Relaxed point defects in SrHgS2 (Pnma)

Each is one defect in a periodic cell, named by the atoms that it adds and removes. Nearby atoms may have rearranged, and its site needn't be the most stable one. Unless it was free, the lattice is the bulk crystal's, which may come from another functional.

One S vacancy (Hg16S31Sr16, charge +2), relaxed in r2SCAN:
63
Lattice="6.9677 -8.1766 0 6.9677 8.1766 0 0 0 14.7138" pbc="T T T"
S 5.499 -5.108 0.387
S 12.363 -1.153 0.368
S 5.396 -0.889 0.368
Hg 9.094 -5.109 1.071
Hg 10.35 3.066 1.484
Hg 10.323 -1.076 1.571
Hg 3.357 -0.967 1.571
Sr 6.794 0.922 2.317
Sr 6.793 5.212 2.317
Sr 6.532 -7.175 2.378
Sr 6.53 -3.043 2.38
S 8.703 3.067 3.178
S 8.693 -1.087 3.273
S 1.726 -0.957 3.273
S 8.591 -5.109 3.396
S 5.142 3.067 3.886
S 5.078 -5.109 4.215
S 5.178 -1.01 4.184
S 12.146 -1.032 4.183
Sr 10.166 -3.091 5.199
Sr 3.197 1.048 5.199
Sr 3.157 -3.044 5.268
Sr 10.125 1.001 5.267
Hg 6.699 3.066 5.694
Hg 6.727 -5.109 5.918
Hg 6.757 -1.042 5.95
Hg 6.757 7.178 5.949
S 8.701 3.066 7.01
S 8.815 -5.11 7.07
S 8.851 -1.069 7.085
S 1.882 -0.974 7.086
S 5.135 1.053 7.628
S 5.136 5.083 7.627
S 5.139 -3.055 7.688
S 12.108 1.014 7.687
Hg 7.228 1.073 8.776
Hg 7.229 5.059 8.775
Hg 7.224 -7.161 8.857
Hg 7.223 -3.059 8.857
Sr 3.828 -0.998 9.483
Sr 10.796 -1.044 9.481
Sr 3.801 3.069 9.479
Sr 10.821 3.068 9.509
S 8.821 1.01 10.537
S 8.823 5.124 10.536
S 8.794 -3.064 10.638
S 1.826 1.023 10.639
S 5.265 -3.035 11.531
S 12.232 0.994 11.53
S 5.37 1.093 11.462
S 5.371 5.045 11.459
Sr 7.496 3.07 12.338
Sr 7.228 -5.108 12.459
Sr 7.258 -0.988 12.494
Sr 7.258 7.12 12.493
Hg 10.688 -3.037 13.102
Hg 3.718 0.999 13.103
Hg 3.627 -3.053 13.227
Hg 10.595 1.013 13.227
S 8.68 -3.05 14.363
S 1.71 1.01 14.363
S 8.523 1.036 14.39
S 8.524 5.101 14.391

One S vacancy (Hg16S31Sr16, charge -2), relaxed in r2SCAN:
63
Lattice="6.9677 -8.1766 0 6.9677 8.1766 0 0 0 14.7138" pbc="T T T"
S 5.285 -5.086 0.235
S 5.313 -0.98 0.296
S 12.351 -1.034 0.289
S 5.212 3.093 0.348
Hg 10.246 -0.945 1.402
Hg 3.22 -0.937 1.459
Hg 10.328 3.069 1.651
Sr 6.596 -7.178 2.086
Hg 9.422 -5.123 2.101
Sr 6.629 -3.007 2.071
Sr 6.589 1.081 2.137
Sr 6.602 5.094 2.153
S 8.667 -0.93 3.147
S 8.569 3.111 3.244
S 1.671 -0.921 3.252
S 5.2 -5.265 3.917
S 12.159 -1.068 4.136
S 5.19 -1.04 4.091
S 5.048 3.024 4.117
Hg 7.405 -4.157 4.997
Sr 3.271 -3.171 5.136
Sr 10.247 1.047 5.191
Sr 10.303 -3.025 5.449
Sr 3.305 0.889 5.401
Hg 6.964 -1.31 5.678
Hg 6.673 2.997 5.874
Hg 6.762 7.183 5.924
S 8.783 3.046 7.008
S 8.958 -5.284 7.115
S 1.895 -1.184 7.052
S 8.893 -0.926 7.065
S 5.009 -3.084 7.691
S 12.054 0.927 7.69
S 5.133 0.982 7.754
S 5.179 5.053 7.758
Hg 7.342 -6.867 8.533
Hg 7.121 -3.197 8.774
Hg 7.243 0.861 8.826
Hg 7.256 5.061 8.899
Sr 10.755 3.003 9.497
Sr 10.805 -1.061 9.592
Sr 3.762 -1.029 9.602
Sr 3.771 3.008 9.561
S 8.727 -3.097 10.523
S 1.725 1 10.571
S 8.788 0.97 10.614
S 8.804 5.044 10.67
S 5.279 -3.077 11.481
S 5.246 1.034 11.533
S 12.251 1.044 11.467
S 5.213 5.098 11.532
Sr 7.302 -5.118 12.483
Sr 7.275 -1.025 12.492
Sr 7.273 7.166 12.479
Sr 7.16 3.083 12.678
Hg 3.686 -3.088 13.244
Hg 10.613 1.097 13.168
Hg 3.773 1.236 13.439
Hg 10.771 -3.303 13.508
S 8.505 -3.044 14.355
S 1.546 1.019 14.368
S 8.566 1.001 14.376
S 8.571 5.194 14.405

One S vacancy (Hg16S31Sr16, charge +1, atomic moments summing to 0.5 μB), relaxed in r2SCAN:
63
Lattice="6.9677 -8.1766 0 6.9677 8.1766 0 0 0 14.7138" pbc="T T T"
S 5.372 -5.109 0.321
S 12.349 -1.137 0.355
S 5.383 -0.905 0.355
Hg 3.146 3.066 1.144
Hg 10.308 -1.057 1.548
Hg 3.343 -0.986 1.549
Hg 10.287 3.067 1.504
Sr 6.677 -7.134 2.201
Sr 6.676 -3.083 2.201
Sr 6.749 0.94 2.303
Sr 6.749 5.197 2.304
S 8.711 -5.108 3.238
S 8.679 3.067 3.228
S 1.728 -0.995 3.266
S 8.695 -1.047 3.267
S 5.183 3.067 3.99
S 5.166 -5.109 4.126
S 5.206 -1.025 4.15
S 12.174 -1.017 4.149
Sr 3.213 -3.056 5.24
Sr 10.17 -3.083 5.174
Sr 3.201 1.041 5.173
Sr 10.181 1.014 5.24
Hg 6.83 -5.109 5.793
Hg 6.76 3.066 5.762
Hg 6.774 -1.037 5.923
Hg 6.772 7.172 5.924
S 8.777 3.067 7.031
S 8.835 -5.109 7.054
S 1.893 -0.997 7.062
S 8.863 -1.045 7.062
S 5.11 -3.05 7.686
S 5.088 1.041 7.669
S 12.078 1.009 7.686
S 5.088 5.094 7.669
Hg 7.189 -7.14 8.847
Hg 7.188 -3.08 8.847
Hg 7.167 1.053 8.817
Hg 7.168 5.079 8.815
Sr 3.787 -1.004 9.516
Sr 10.755 -1.038 9.517
Sr 3.772 3.068 9.537
Sr 10.777 3.068 9.502
S 8.756 -3.064 10.62
S 1.788 1.023 10.621
S 8.769 1.016 10.557
S 8.769 5.119 10.557
S 5.229 -3.04 11.511
S 12.196 0.998 11.511
S 5.278 1.096 11.55
S 5.278 5.039 11.55
Sr 7.42 3.068 12.373
Sr 7.207 -5.109 12.519
Sr 7.233 -1.002 12.527
Sr 7.232 7.135 12.526
Hg 3.609 -3.067 13.232
Hg 10.579 -3.089 13.207
Hg 3.611 1.048 13.206
Hg 10.578 1.028 13.234
S 8.521 -3.054 14.387
S 1.554 1.013 14.387
S 8.5 1.053 14.401
S 8.5 5.083 14.401

One S vacancy (Hg16S31Sr16, charge -1, atomic moments summing to 0.6 μB), relaxed in r2SCAN:
63
Lattice="6.9677 -8.1766 0 6.9677 8.1766 0 0 0 14.7138" pbc="T T T"
S 5.316 -5.11 0.26
S 5.339 -1.005 0.295
S 12.347 -1.05 0.285
S 5.221 3.067 0.353
Hg 10.241 -1.043 1.411
Hg 3.249 -0.949 1.454
Hg 10.256 3.054 1.512
Sr 6.629 -7.198 2.062
Hg 9.44 -5.1 2.091
Sr 6.63 -3.033 2.084
Sr 6.615 1.048 2.145
Sr 6.615 5.072 2.147
S 8.682 -1.055 3.188
S 1.689 -0.945 3.238
S 8.637 3.068 3.242
S 5.303 -5.152 3.946
S 5.215 -1.062 4.081
S 12.169 -1.031 4.113
S 5.083 3.039 4.091
Sr 3.235 -3.129 5.127
Sr 10.239 1.059 5.176
Sr 3.338 0.88 5.33
Sr 10.271 -3.013 5.356
Hg 7.117 -4.381 5.476
Hg 6.959 -1.359 5.706
Hg 6.689 3.019 5.864
Hg 6.792 7.195 5.874
S 8.947 -5.255 6.978
S 1.897 -1.138 7.041
S 8.916 -0.922 7.043
S 8.801 3.062 6.99
S 5.009 -3.073 7.707
S 5.114 1.016 7.726
S 12.046 0.992 7.655
S 5.162 5.083 7.71
Hg 7.228 -6.977 8.686
Hg 7.207 0.915 8.835
Hg 7.068 -3.106 8.878
Hg 7.225 5.099 8.881
Sr 10.722 3.031 9.508
Sr 3.763 -1.003 9.588
Sr 10.788 -1.039 9.551
Sr 3.804 3.062 9.558
S 8.743 -3.072 10.535
S 1.766 1.055 10.542
S 8.773 0.988 10.604
S 8.785 5.087 10.646
S 12.26 1.037 11.45
S 5.284 -3.066 11.479
S 5.238 1.04 11.52
S 5.219 5.095 11.516
Sr 7.297 -5.107 12.508
Sr 7.279 -1.011 12.511
Sr 7.272 7.157 12.49
Sr 7.164 3.076 12.672
Hg 3.686 -3.062 13.225
Hg 10.639 1.044 13.164
Hg 3.791 1.247 13.449
Hg 10.778 -3.315 13.485
S 8.525 -3.043 14.366
S 1.556 1.01 14.362
S 8.608 1.005 14.399
S 8.592 5.161 14.415

One Sr vacancy (Hg16S32Sr15, charge -2), relaxed in r2SCAN:
63
Lattice="6.9677 -8.1766 0 6.9677 8.1766 0 0 0 14.7138" pbc="T T T"
S 5.174 -1.137 0.139
S 5.175 3.18 0.138
S 5.364 -5.1 0.323
S 12.332 -1.033 0.324
Hg 10.24 -1.006 1.49
Hg 10.234 3.042 1.485
Hg 3.33 -0.979 1.592
Hg 3.334 3.02 1.594
Sr 6.664 -7.154 2.149
Sr 6.688 -2.925 2.119
Sr 6.689 4.967 2.118
S 8.635 -5.128 3.244
S 1.667 -1.006 3.246
S 8.726 -1.089 3.298
S 8.725 3.132 3.297
S 5.197 -5.138 4.136
S 12.164 -0.995 4.137
S 5.106 -1.138 4.16
S 5.106 3.183 4.161
Sr 10.097 1.024 5.097
Sr 3.188 -3.116 5.214
Sr 10.155 -3.022 5.215
Sr 3.266 1.023 5.168
Hg 6.821 -5.144 5.836
Hg 6.808 -1.066 5.76
Hg 6.81 3.112 5.76
Hg 6.82 7.188 5.837
S 8.803 -0.971 7.048
S 8.86 -5.119 7.054
S 1.893 -1.014 7.052
S 8.802 3.014 7.051
S 5.072 -3.087 7.712
S 5.056 1.023 7.701
S 12.054 1.022 7.681
S 5.07 5.132 7.713
Hg 7.174 -7.156 8.838
Hg 7.183 1.021 8.776
Hg 7.14 -3.076 8.875
Hg 7.139 5.119 8.876
Sr 3.797 -1.026 9.556
Sr 10.77 -1.018 9.553
Sr 3.797 3.07 9.557
Sr 10.771 3.063 9.552
S 8.769 -3.053 10.586
S 1.809 1.022 10.584
S 8.751 1.023 10.567
S 8.768 5.096 10.585
S 12.295 1.021 11.434
S 5.264 -3.091 11.458
S 5.28 1.023 11.477
S 5.264 5.134 11.46
Sr 7.292 -1 12.541
Sr 7.293 3.044 12.542
Sr 7.273 -5.099 12.557
Sr 7.275 7.141 12.556
Hg 10.644 1.02 13.121
Hg 3.712 1.024 13.279
Hg 10.733 -3.114 13.352
Hg 3.768 -3.018 13.353
S 8.526 -3.024 14.352
S 1.574 1.021 14.365
S 8.678 1.023 14.407
S 8.527 5.068 14.353

One Sr vacancy (Hg16S32Sr15, charge -1, atomic moments summing to 0.7 μB), relaxed in r2SCAN:
63
Lattice="6.9677 -8.1766 0 6.9677 8.1766 0 0 0 14.7138" pbc="T T T"
S 5.165 -1.151 0.124
S 5.169 3.198 0.126
S 5.348 -5.093 0.317
S 12.316 -1.039 0.317
Hg 10.228 -0.988 1.489
Hg 10.221 3.016 1.481
Hg 3.319 -0.997 1.586
Hg 3.325 3.029 1.588
Sr 6.668 -7.155 2.16
Sr 6.694 -2.938 2.155
Sr 6.695 4.98 2.158
S 8.643 -5.124 3.252
S 8.732 -1.079 3.31
S 1.674 -1.014 3.255
S 8.736 3.119 3.312
S 5.199 -5.128 4.119
S 5.118 -1.129 4.144
S 12.167 -1.006 4.118
S 5.115 3.171 4.144
Sr 10.117 1.021 5.127
Sr 3.199 -3.104 5.239
Sr 10.166 -3.031 5.239
Sr 3.264 1.02 5.178
Hg 6.805 -5.137 5.843
Hg 6.8 -1.064 5.771
Hg 6.799 3.105 5.77
Hg 6.804 7.179 5.844
S 8.849 -5.119 7.056
S 1.881 -1.014 7.056
S 8.798 -0.976 7.054
S 8.797 3.021 7.054
S 5.081 -3.088 7.715
S 5.063 1.024 7.693
S 12.059 1.022 7.67
S 5.079 5.131 7.716
Hg 7.179 -7.157 8.828
Hg 7.191 1.019 8.771
Hg 7.154 -3.078 8.873
Hg 7.151 5.117 8.876
Sr 3.795 -1.022 9.544
Sr 10.769 -1.016 9.542
Sr 3.794 3.067 9.546
Sr 10.769 3.059 9.541
S 8.775 -3.055 10.591
S 1.805 1.021 10.584
S 8.754 1.022 10.569
S 8.777 5.098 10.59
S 12.291 1.022 11.438
S 5.269 -3.08 11.474
S 5.283 1.024 11.481
S 5.27 5.126 11.475
Sr 7.279 -5.099 12.536
Sr 7.305 -1 12.514
Sr 7.305 3.047 12.512
Sr 7.28 7.144 12.535
Hg 10.638 1.025 13.119
Hg 3.69 1.027 13.248
Hg 10.715 -3.099 13.336
Hg 3.749 -3.026 13.337
S 8.53 -3.019 14.363
S 1.578 1.023 14.373
S 8.671 1.03 14.414
S 8.532 5.067 14.366

One Hg vacancy (Hg15S32Sr16, charge -2), relaxed in r2SCAN:
63
Lattice="6.9677 -8.1766 0 6.9677 8.1766 0 0 0 14.7138" pbc="T T T"
S 5.343 -5.109 0.287
S 5.36 -1.045 0.319
S 12.328 -1.001 0.319
S 5.363 3.067 0.256
Hg 3.239 -1.016 1.429
Hg 10.206 -1.029 1.43
Hg 10.263 3.065 1.496
Sr 6.791 -7.092 2.131
Sr 6.79 -3.127 2.133
Sr 6.588 1.053 2.131
Sr 6.589 5.08 2.132
S 1.67 -1.066 3.213
S 8.638 -0.977 3.214
S 8.622 3.066 3.196
S 8.694 -5.11 3.319
S 5.082 -5.11 4.106
S 5.157 -1.002 4.117
S 12.125 -1.043 4.117
S 5.17 3.066 4.103
Sr 10.112 -3.11 5.113
Sr 3.144 1.064 5.113
Sr 3.194 -3.057 5.191
Sr 10.162 1.011 5.191
Hg 6.987 -5.111 5.523
Hg 6.786 3.066 5.818
Hg 6.754 -1.01 5.858
Hg 6.755 7.142 5.858
S 8.835 -1.051 7.011
S 1.869 -0.996 7.011
S 8.831 3.066 7.026
S 8.792 -5.112 7.106
S 5.053 -3.014 7.695
S 5.07 1.043 7.7
S 12.02 0.97 7.695
S 5.069 5.092 7.701
Hg 7.168 -7.089 8.796
Hg 7.169 -3.134 8.796
Hg 7.113 1.023 8.899
Hg 7.112 5.108 8.9
Sr 10.757 3.067 9.494
Sr 3.782 -0.992 9.572
Sr 10.75 -1.05 9.573
Sr 3.782 3.067 9.611
S 8.738 -3.074 10.584
S 1.77 1.03 10.583
S 8.767 1.022 10.58
S 8.767 5.11 10.58
S 5.291 -3.077 11.462
S 5.219 1.033 11.522
S 12.26 1.036 11.462
S 5.221 5.102 11.522
Sr 7.275 -1.017 12.516
Sr 7.276 7.15 12.515
Sr 7.318 -5.109 12.566
Sr 7.216 3.066 12.603
Hg 3.701 -3.05 13.208
Hg 10.667 1.009 13.206
Hg 10.83 -3.339 13.568
Hg 3.861 1.306 13.569
S 8.552 -3.009 14.361
S 1.583 0.965 14.359
S 8.605 1.006 14.387
S 8.604 5.128 14.387

One Hg vacancy (Hg15S32Sr16, charge -1, atomic moments summing to 0.7 μB), loosely relaxed in r2SCAN:
63
Lattice="6.9677 -8.1766 0 6.9677 8.1766 0 0 0 14.7138" pbc="T T T"
S 5.326 -5.11 0.282
S 5.356 -1.01 0.298
S 12.323 -1.032 0.298
S 5.355 3.068 0.268
Hg 3.237 -1 1.418
Hg 10.205 -1.042 1.419
Hg 10.2 3.066 1.435
Sr 6.712 -7.161 2.07
Sr 6.712 -3.059 2.072
Sr 6.604 1.06 2.127
Sr 6.605 5.074 2.126
S 1.679 -1.039 3.213
S 8.647 -1.005 3.214
S 8.662 3.067 3.247
S 8.545 -5.113 3.441
S 5.171 -5.112 4.045
S 5.103 3.066 4.036
S 5.171 -1.01 4.114
S 12.138 -1.035 4.115
Sr 3.184 -3.059 5.171
Sr 10.149 -3.058 5.189
Sr 3.182 1.011 5.19
Sr 10.151 1.013 5.174
Hg 6.868 -5.109 5.698
Hg 6.786 -1.009 5.835
Hg 6.684 3.066 5.822
Hg 6.786 7.141 5.835
S 1.879 -1.023 7.021
S 8.845 -1.024 7.022
S 8.78 3.066 6.979
S 8.809 -5.112 7.085
S 5.103 -3.062 7.654
S 12.069 1.016 7.655
S 5.076 1.053 7.696
S 5.076 5.08 7.696
Hg 7.175 -7.124 8.837
Hg 7.176 -3.098 8.838
Hg 7.12 1.029 8.899
Hg 7.12 5.102 8.899
Sr 10.751 3.066 9.491
Sr 3.792 -1.003 9.558
Sr 10.759 -1.04 9.56
Sr 3.8 3.067 9.641
S 8.761 -3.061 10.597
S 1.794 1.016 10.595
S 8.775 1.023 10.576
S 8.775 5.11 10.575
S 5.301 -3.077 11.446
S 12.27 1.036 11.446
S 5.231 1.029 11.52
S 5.232 5.106 11.52
Sr 7.285 -1.017 12.529
Sr 7.287 7.152 12.527
Sr 7.322 -5.11 12.571
Sr 7.211 3.067 12.61
Hg 3.704 -3.051 13.181
Hg 10.672 1.011 13.182
Hg 10.831 -3.338 13.55
Hg 3.865 1.305 13.554
S 8.563 -3.027 14.388
S 1.595 0.985 14.387
S 8.633 1.019 14.401
S 8.632 5.117 14.401

One interstitial S atom (Hg16S33Sr16, charge -2), relaxed in r2SCAN:
65
Lattice="6.9677 -8.1766 0 6.9677 8.1766 0 0 0 14.7138" pbc="T T T"
S 12.276 -0.846 0.196
S 5.309 2.882 0.199
S 5.374 -5.051 0.338
S 5.38 -1.093 0.342
Hg 3.341 -1.136 1.561
Hg 10.231 -0.612 1.588
Hg 3.275 2.647 1.597
Hg 10.304 3.172 1.56
Sr 6.601 -7.22 2.142
Sr 6.602 1.079 2.147
Sr 6.305 5.108 2.121
Sr 7.231 -3.071 2.176
S 10.303 -3.068 2.305
S 1.623 -1.163 3.173
S 8.59 3.199 3.177
S 8.586 -5.62 3.418
S 8.585 -0.522 3.427
S 5.166 -5.073 4.116
S 5.163 -1.059 4.12
S 12.176 -0.93 4.217
S 5.207 2.975 4.22
Sr 3.155 -3.069 5.109
Sr 10.223 -3.063 5.19
Sr 10.191 1.103 5.249
Sr 3.224 0.941 5.251
Hg 6.817 -5.128 5.799
Hg 6.815 -1.003 5.801
Hg 6.882 2.942 5.849
Hg 6.884 7.281 5.846
S 8.821 -5.132 7.083
S 1.923 -1.078 7.08
S 8.819 -0.998 7.087
S 8.889 3.121 7.082
S 5.035 -3.067 7.689
S 5.073 1.023 7.731
S 12.038 1.021 7.729
S 5.051 5.112 7.719
Hg 7.141 -3.067 8.791
Hg 7.156 -7.113 8.859
Hg 7.159 0.978 8.86
Hg 7.13 5.111 8.856
Sr 3.774 -1.034 9.548
Sr 10.741 3.077 9.549
Sr 10.755 -1.03 9.573
Sr 3.789 3.074 9.571
S 8.74 -3.068 10.54
S 1.8 1.02 10.585
S 8.767 1.023 10.59
S 8.727 5.11 10.597
S 5.243 -3.068 11.45
S 5.259 0.998 11.439
S 12.227 1.041 11.435
S 5.243 5.105 11.554
Sr 7.245 -5.129 12.458
Sr 7.245 -1.009 12.462
Sr 7.249 3.047 12.567
Sr 7.247 7.166 12.567
Hg 3.68 -3.068 13.24
Hg 10.612 -3.07 13.339
Hg 3.724 0.976 13.261
Hg 10.702 1.066 13.267
S 8.388 -3.072 14.172
S 1.589 1.049 14.335
S 8.564 0.986 14.341
S 8.545 5.106 14.359

One interstitial S atom (Hg16S33Sr16, charge -1, atomic moments summing to 0.7 μB), relaxed in r2SCAN:
65
Lattice="6.9677 -8.1766 0 6.9677 8.1766 0 0 0 14.7138" pbc="T T T"
S 12.265 -0.908 0.224
S 5.3 2.944 0.226
S 5.365 -5.072 0.34
S 5.37 -1.07 0.344
Hg 10.184 -0.639 1.474
Hg 3.228 2.672 1.484
Hg 3.328 -1.14 1.557
Hg 10.293 3.178 1.557
Sr 6.601 -7.227 2.146
Sr 7.082 -3.07 2.184
Sr 6.603 1.087 2.15
Sr 6.333 5.108 2.176
S 10.226 -3.067 2.426
S 1.63 -1.141 3.192
S 8.597 3.179 3.194
S 8.624 -5.542 3.339
S 8.623 -0.6 3.344
S 5.19 -5.077 4.101
S 5.188 -1.056 4.103
S 12.16 -0.933 4.214
S 5.192 2.976 4.215
Sr 3.168 -3.068 5.122
Sr 3.222 0.939 5.242
Sr 10.189 1.103 5.241
Sr 10.243 -3.066 5.307
Hg 6.803 -5.121 5.82
Hg 6.802 -1.01 5.822
Hg 6.862 2.959 5.857
Hg 6.863 7.262 5.855
S 8.824 -5.156 7.072
S 1.916 -1.076 7.071
S 8.824 -0.978 7.074
S 8.883 3.117 7.073
S 5.058 -3.067 7.672
S 5.089 1.015 7.718
S 12.053 1.027 7.717
S 5.075 5.111 7.734
Hg 7.143 -3.068 8.809
Hg 7.163 -7.128 8.867
Hg 7.166 0.993 8.87
Hg 7.158 5.11 8.86
Sr 3.778 -1.035 9.538
Sr 10.745 3.077 9.539
Sr 10.756 -1.022 9.565
Sr 3.789 3.065 9.563
S 8.748 -3.068 10.544
S 1.802 1.013 10.598
S 8.77 1.029 10.603
S 8.741 5.109 10.609
S 5.277 0.998 11.445
S 12.247 1.043 11.442
S 5.248 -3.068 11.459
S 5.25 5.106 11.538
Sr 7.256 -5.115 12.47
Sr 7.253 -1.022 12.473
Sr 7.256 3.061 12.556
Sr 7.254 7.153 12.555
Hg 3.664 -3.068 13.227
Hg 3.723 0.939 13.234
Hg 10.699 1.106 13.239
Hg 10.599 -3.069 13.287
S 8.416 -3.068 14.222
S 1.615 1.047 14.361
S 8.589 0.989 14.365
S 8.545 5.107 14.376

One interstitial S atom (Hg16S33Sr16, charge -3, atomic moments summing to 0.6 μB), relaxed in r2SCAN:
65
Lattice="6.9677 -8.1766 0 6.9677 8.1766 0 0 0 14.7138" pbc="T T T"
S 12.446 -0.978 0.054
S 5.348 2.896 0.222
S 5.403 -5.006 0.316
S 5.367 -1.053 0.34
Hg 3.297 -1.165 1.519
Hg 3.292 2.84 1.548
Hg 10.377 2.78 1.648
Hg 10.338 -0.228 1.841
Sr 7.257 -2.997 2.043
Sr 6.588 -7.216 2.076
Sr 6.349 5.128 2.099
S 10.336 -2.799 2.209
Sr 6.586 1.063 2.219
S 1.59 -1.131 3.155
S 8.587 3.171 3.206
S 8.572 -5.481 3.301
S 8.411 -0.64 3.647
S 5.15 -5.079 4.146
S 5.032 -1.028 4.151
S 5.151 3.02 4.197
S 12.198 -0.927 4.253
Sr 3.125 -3.075 5.1
Sr 10.14 -2.993 5.104
Sr 3.154 0.99 5.2
Sr 10.142 1.089 5.237
Hg 6.812 -5.098 5.805
Hg 6.725 -0.98 5.827
Hg 6.829 2.986 5.835
Hg 6.88 7.258 5.906
S 8.842 -5.105 7.039
S 1.964 -1.053 7.075
S 8.846 3.1 7.074
S 8.743 -1.011 7.162
S 5.022 -3.111 7.698
S 5.072 1.037 7.725
S 12.009 1.005 7.743
S 5.045 5.113 7.695
Hg 7.14 -3.073 8.79
Hg 7.189 0.98 8.826
Hg 7.129 -7.125 8.863
Hg 7.093 5.096 8.887
Sr 3.798 -1.051 9.533
Sr 10.74 -1.065 9.594
Sr 10.747 3.047 9.573
Sr 3.799 3.08 9.58
S 8.736 -3.101 10.538
S 1.81 1.009 10.546
S 8.764 1.014 10.6
S 8.759 5.085 10.559
S 5.269 0.974 11.421
S 5.247 -3.126 11.46
S 12.217 0.995 11.463
S 5.23 5.087 11.496
Sr 7.277 -5.179 12.465
Sr 7.242 -1.067 12.457
Sr 7.235 3.046 12.542
Sr 7.325 7.111 12.498
Hg 3.729 -3.228 13.306
Hg 10.653 0.928 13.276
Hg 3.76 0.963 13.264
Hg 10.839 -2.789 13.585
S 8.478 -3.125 14.09
S 8.493 0.942 14.311
S 1.624 0.993 14.317
S 8.558 5.064 14.347

One interstitial Sr atom (Hg16S32Sr17, charge +2), loosely relaxed in r2SCAN:
65
Lattice="6.9677 -8.1766 0 6.9677 8.1766 0 0 0 14.7138" pbc="T T T"
S 5.385 -5.163 0.339
S 5.401 -1.004 0.352
S 5.24 3.118 0.449
S 12.189 -1.117 0.463
Hg 2.975 2.295 1.105
Hg 9.964 -0.251 1.202
Hg 3.401 -1.08 1.604
Hg 10.354 3.086 1.595
Sr 7.057 5.092 2.084
Sr 6.629 -3.091 2.221
Sr 10.641 -3.094 2.218
Sr 6.584 -7.208 2.284
Sr 6.569 1.05 2.299
S 8.705 -5.191 3.157
S 8.699 -0.991 3.198
S 1.745 -1.001 3.28
S 8.707 3.006 3.282
S 5.172 -5.132 4.154
S 12.079 -1.122 4.153
S 5.175 -1.028 4.162
S 5.102 3.148 4.153
Sr 3.18 1.028 5.233
Sr 3.216 -3.08 5.281
Sr 10.149 1.004 5.251
Sr 10.211 -3.061 5.69
Hg 6.78 -5.118 5.879
Hg 6.762 -1.026 5.91
Hg 6.73 3.145 5.871
Hg 6.742 7.05 5.867
S 8.798 -5.193 7.127
S 1.825 -1.047 7.063
S 8.791 -0.947 7.148
S 8.781 3.076 7.068
S 5.13 -3.091 7.683
S 5.092 1.033 7.664
S 12.053 0.976 7.662
S 5.156 5.095 7.822
Hg 7.164 -7.206 8.828
Hg 7.162 1.05 8.844
Hg 7.149 -3.092 8.932
Hg 7.292 5.093 8.881
Sr 3.805 -1.048 9.504
Sr 10.769 3.045 9.514
Sr 10.746 -1.007 9.592
Sr 3.782 3.014 9.584
S 8.78 -3.091 10.635
S 1.777 0.966 10.597
S 8.736 1.042 10.617
S 8.826 5.089 10.669
S 5.326 -3.098 11.512
S 5.307 0.935 11.47
S 12.282 1.046 11.462
S 5.248 5.086 11.475
Sr 7.313 -5.125 12.523
Sr 7.31 -1.076 12.533
Sr 7.196 3.07 12.504
Sr 7.215 7.086 12.461
Hg 3.616 0.742 13.07
Hg 10.596 1.215 13.071
Hg 3.708 -3.099 13.217
Hg 10.735 -3.062 13.318
S 1.57 0.836 14.326
S 8.556 1.112 14.332
S 8.592 5.077 14.349
S 8.658 -3.121 14.519

One interstitial Sr atom (Hg16S32Sr17, charge +1, atomic moments summing to 0.6 μB), loosely relaxed in r2SCAN:
65
Lattice="6.9677 -8.1766 0 6.9677 8.1766 0 0 0 14.7138" pbc="T T T"
S 5.448 -5.03 0.339
S 5.376 -0.996 0.336
S 12.288 -1.183 0.392
S 5.252 3.108 0.438
Hg 3.049 2.265 1.199
Hg 3.374 -1.11 1.58
Hg 10.305 0.234 1.625
Hg 10.416 3.132 1.634
Sr 10.549 -2.945 2.006
Sr 7.011 5.104 2.113
Sr 6.59 -7.193 2.225
Sr 6.62 -3.046 2.233
Sr 6.661 1.033 2.233
S 8.713 -5.153 3.16
S 8.69 -1.057 3.266
S 1.74 -0.984 3.277
S 8.726 3.078 3.313
S 12.118 -1.117 4.135
S 5.121 3.157 4.097
S 5.196 -5.121 4.178
S 5.168 -1.013 4.156
Sr 3.203 1.037 5.22
Sr 10.162 0.993 5.218
Sr 3.219 -3.073 5.287
Sr 10.203 -3.061 5.572
Hg 6.814 -1.035 5.844
Hg 6.736 3.149 5.827
Hg 6.812 -5.12 5.889
Hg 6.764 7.032 5.862
S 8.836 -5.182 7.114
S 1.838 -1.028 7.062
S 8.803 -0.974 7.137
S 8.771 3.053 7.057
S 5.091 -3.101 7.7
S 5.07 1.031 7.669
S 12.031 0.975 7.684
S 5.128 5.092 7.782
Hg 7.163 1.033 8.813
Hg 7.127 -7.213 8.86
Hg 7.135 -3.076 8.904
Hg 7.233 5.071 8.893
Sr 3.765 -1.054 9.507
Sr 10.739 3.031 9.539
Sr 10.741 -1.032 9.588
Sr 3.771 3.012 9.572
S 8.763 -3.102 10.613
S 1.744 0.967 10.615
S 8.728 1.012 10.601
S 8.787 5.075 10.66
S 5.295 0.929 11.436
S 5.292 -3.124 11.474
S 12.216 0.989 11.542
S 5.249 5.059 11.467
Sr 7.275 -5.147 12.523
Sr 7.271 -1.112 12.519
Sr 7.209 3.021 12.535
Sr 7.173 7.053 12.573
Hg 3.63 0.776 13.065
Hg 3.714 -3.159 13.223
Hg 10.507 1.015 13.151
Hg 10.699 -3.032 13.281
S 1.605 0.867 14.338
S 8.448 0.97 14.339
S 8.607 5.033 14.371
S 8.61 -3.161 14.451
